Relaxed structures from a DFT study of Sb on Ru's site at the coherent twin boundary on (111) in Ru (Fm-3m)

They can include metastable forms and reference structures, such as a clean host or a free molecule. Learned potentials proposed many of the starting structures, and made any amorphous part.

A guest at one site (Ru191Sb), relaxed in r2SCAN:
192
Lattice="8.0305 -4.6364 0 0 9.2729 0 0 0 34.8831" pbc="T T T"
Ru 4.015 -2.318 0.041
Ru 6.65 -2.245 0.041
Sb 0 0 0.041
Ru 2.761 0 0.041
Ru 5.354 0 0.041
Ru 6.65 2.245 0.041
Ru 4.015 2.318 0.041
Ru 1.381 2.391 0.041
Ru 0 4.636 0.041
Ru 2.677 4.636 0.041
Ru 5.269 4.636 0.041
Ru 1.381 6.881 0.041
Ru 5.367 -3.098 2.226
Ru 4.008 -0.78 2.242
Ru 6.702 -0.775 2.242
Ru 2.664 1.538 2.226
Ru 5.351 1.555 2.242
Ru 1.328 3.861 2.242
Ru 4.022 3.856 2.242
Ru 0 6.197 2.226
Ru 2.68 6.192 2.242
Ru 1.384 -0.799 2.312
Ru 0 1.598 2.312
Ru 6.647 3.837 2.312
Ru 6.697 -3.866 4.416
Ru 2.681 -1.548 4.396
Ru 5.353 -1.539 4.417
Ru 1.334 0.77 4.416
Ru 4.022 0.77 4.417
Ru 6.687 0.769 4.417
Ru 0 3.096 4.396
Ru 2.678 3.098 4.417
Ru 5.35 3.089 4.396
Ru 1.344 5.405 4.417
Ru 4.009 5.407 4.417
Ru 0 7.733 4.416
Ru 4.024 -2.323 6.642
Ru 6.689 -2.317 6.642
Ru 0 0 6.637
Ru 2.68 0.002 6.642
Ru 5.354 0 6.624
Ru 1.342 2.32 6.642
Ru 4.007 2.313 6.642
Ru 6.693 2.315 6.642
Ru 0 4.646 6.642
Ru 2.677 4.636 6.624
Ru 5.351 4.639 6.642
Ru 1.338 6.951 6.642
Ru 5.354 -3.091 8.773
Ru 1.338 -0.773 8.774
Ru 4.016 -0.773 8.772
Ru 6.692 -0.772 8.772
Ru 0 1.545 8.774
Ru 2.677 1.545 8.773
Ru 5.353 1.545 8.772
Ru 1.339 3.865 8.772
Ru 4.014 3.864 8.772
Ru 6.692 3.864 8.774
Ru 0 6.182 8.773
Ru 2.677 6.181 8.772
Ru 4.013 -2.317 10.908
Ru 6.693 -2.317 10.907
Ru 0 0 10.909
Ru 2.677 -0.002 10.907
Ru 5.354 0 10.903
Ru 1.337 2.32 10.907
Ru 4.018 2.32 10.908
Ru 6.69 2.319 10.907
Ru 0 4.634 10.908
Ru 2.677 4.636 10.903
Ru 5.353 4.635 10.907
Ru 1.34 6.955 10.907
Ru 6.692 -3.863 13.131
Ru 2.676 -1.545 13.131
Ru 5.353 -1.546 13.131
Ru 1.339 0.773 13.131
Ru 4.015 0.774 13.131
Ru 6.693 0.772 13.131
Ru 0 3.09 13.131
Ru 2.678 3.09 13.131
Ru 5.354 3.091 13.131
Ru 1.337 5.409 13.131
Ru 4.016 5.41 13.131
Ru 0 7.727 13.131
Ru 5.353 -3.091 15.293
Ru 1.338 -0.773 15.295
Ru 4.016 -0.773 15.294
Ru 6.692 -0.772 15.294
Ru 0 1.545 15.295
Ru 2.677 1.546 15.293
Ru 5.353 1.545 15.294
Ru 1.339 3.864 15.294
Ru 4.015 3.864 15.294
Ru 6.692 3.864 15.295
Ru 0 6.182 15.293
Ru 2.677 6.181 15.294
Ru 4.015 -2.318 17.482
Ru 6.692 -2.318 17.482
Ru 0 0 17.482
Ru 2.677 0 17.482
Ru 5.354 0 17.482
Ru 1.338 2.318 17.482
Ru 4.015 2.318 17.482
Ru 6.692 2.318 17.482
Ru 0 4.636 17.482
Ru 2.677 4.636 17.482
Ru 5.354 4.636 17.482
Ru 1.338 6.955 17.482
Ru 6.692 -3.864 19.67
Ru 2.677 -1.546 19.672
Ru 5.353 -1.545 19.671
Ru 1.338 0.773 19.67
Ru 4.016 0.773 19.671
Ru 6.692 0.772 19.671
Ru 0 3.091 19.672
Ru 2.677 3.091 19.671
Ru 5.353 3.091 19.672
Ru 1.339 5.409 19.671
Ru 4.015 5.409 19.671
Ru 0 7.728 19.67
Ru 5.354 -3.091 21.834
Ru 1.339 -0.773 21.834
Ru 4.015 -0.774 21.834
Ru 6.693 -0.772 21.834
Ru 0 1.546 21.834
Ru 2.676 1.545 21.834
Ru 5.353 1.546 21.834
Ru 1.337 3.864 21.834
Ru 4.016 3.863 21.834
Ru 6.692 3.863 21.834
Ru 0 6.182 21.834
Ru 2.678 6.183 21.834
Ru 4.018 -2.32 24.057
Ru 6.69 -2.319 24.057
Ru 0 0 24.055
Ru 2.677 0.002 24.057
Ru 5.354 0 24.062
Ru 1.34 2.318 24.057
Ru 4.013 2.317 24.057
Ru 6.693 2.317 24.057
Ru 0 4.639 24.057
Ru 2.677 4.636 24.062
Ru 5.353 4.638 24.057
Ru 1.337 6.953 24.057
Ru 6.692 -3.864 26.191
Ru 2.677 -1.545 26.192
Ru 5.353 -1.545 26.192
Ru 1.338 0.773 26.191
Ru 4.016 0.773 26.192
Ru 6.692 0.772 26.192
Ru 0 3.091 26.192
Ru 2.677 3.092 26.192
Ru 5.354 3.091 26.192
Ru 1.339 5.408 26.192
Ru 4.014 5.409 26.192
Ru 0 7.728 26.191
Ru 4.007 -2.313 28.323
Ru 6.693 -2.315 28.323
Ru 0 0 28.328
Ru 2.68 -0.002 28.323
Ru 5.354 0 28.341
Ru 1.338 2.322 28.323
Ru 4.024 2.323 28.323
Ru 6.689 2.317 28.323
Ru 0 4.627 28.323
Ru 2.677 4.636 28.341
Ru 5.351 4.634 28.323
Ru 1.342 6.953 28.323
Ru 1.334 -0.77 30.548
Ru 4.022 -0.77 30.548
Ru 6.687 -0.769 30.548
Ru 0 1.54 30.548
Ru 5.353 1.539 30.548
Ru 1.344 3.868 30.548
Ru 4.009 3.866 30.548
Ru 6.697 3.866 30.548
Ru 2.678 6.175 30.548
Ru 5.35 -3.089 30.569
Ru 2.681 1.548 30.569
Ru 0 6.177 30.569
Ru 6.647 -3.837 32.653
Ru 5.351 -1.555 32.722
Ru 2.664 -1.538 32.739
Ru 1.384 0.799 32.653
Ru 4.008 0.78 32.722
Ru 6.702 0.775 32.722
Ru 0 3.076 32.739
Ru 2.68 3.081 32.722
Ru 5.367 3.098 32.739
Ru 1.328 5.412 32.722
Ru 4.022 5.417 32.722
Ru 0 7.675 32.653
